Relaxed crystal structures

Bi3ScO6 (R-3), relaxed in r2SCAN+rVV10:
{"group": "R-3", "cell": {"a": 10.155, "c": 10.593}, "sites": [["Bi", "18f", 0.0478, 0.2595, 0.2013], ["Sc", "3a", 0, 0, 0], ["Sc", "3b", 0, 0, 0.5], ["O", "18f", 0.0223, 0.174, 0.8774], ["O", "18f", 0.0507, 0.1964, 0.3928]]}

Li3AlH6 (R-3), relaxed in r2SCAN+rVV10:
{"group": "R-3", "cell": {"a": 7.965, "c": 9.38}, "sites": [["Li", "18f", 0.043, 0.2685, 0.2077], ["Al", "3a", 0, 0, 0], ["Al", "3b", 0, 0, 0.5], ["H", "18f", 0.0227, 0.1831, 0.8879], ["H", "18f", 0.0262, 0.1951, 0.4001]]}

Ca3UO6 (R-3), relaxed in r2SCAN+rVV10:
{"group": "R-3", "cell": {"a": 9.594, "c": 11.347}, "sites": [["Ca", "18f", 0.0386, 0.2675, 0.2108], ["U", "3a", 0, 0, 0], ["U", "3b", 0, 0, 0.5], ["O", "18f", 0.0262, 0.1812, 0.8858], ["O", "18f", 0.0286, 0.1995, 0.4055]]}

Ho3ScO6 (R-3), relaxed in r2SCAN+rVV10:
{"group": "R-3", "cell": {"a": 9.365, "c": 10.846}, "sites": [["Ho", "18f", 0.0413, 0.267, 0.2055], ["Sc", "3a", 0, 0, 0], ["Sc", "3b", 0, 0, 0.5], ["O", "18f", 0.0266, 0.2099, 0.4031], ["O", "18f", 0.028, 0.1861, 0.8789]]}

Sr2CeO4 (Pbam), relaxed in r2SCAN+rVV10:
{"group": "Pbam", "cell": {"a": 6.1, "b": 10.268, "c": 3.609}, "sites": [["Sr", "4h", 0.9363, 0.3205, 0.5], ["Ce", "2a", 0, 0, 0], ["O", "4g", 0.1442, 0.195, 0], ["O", "4h", 0.2267, 0.9566, 0.5]]}
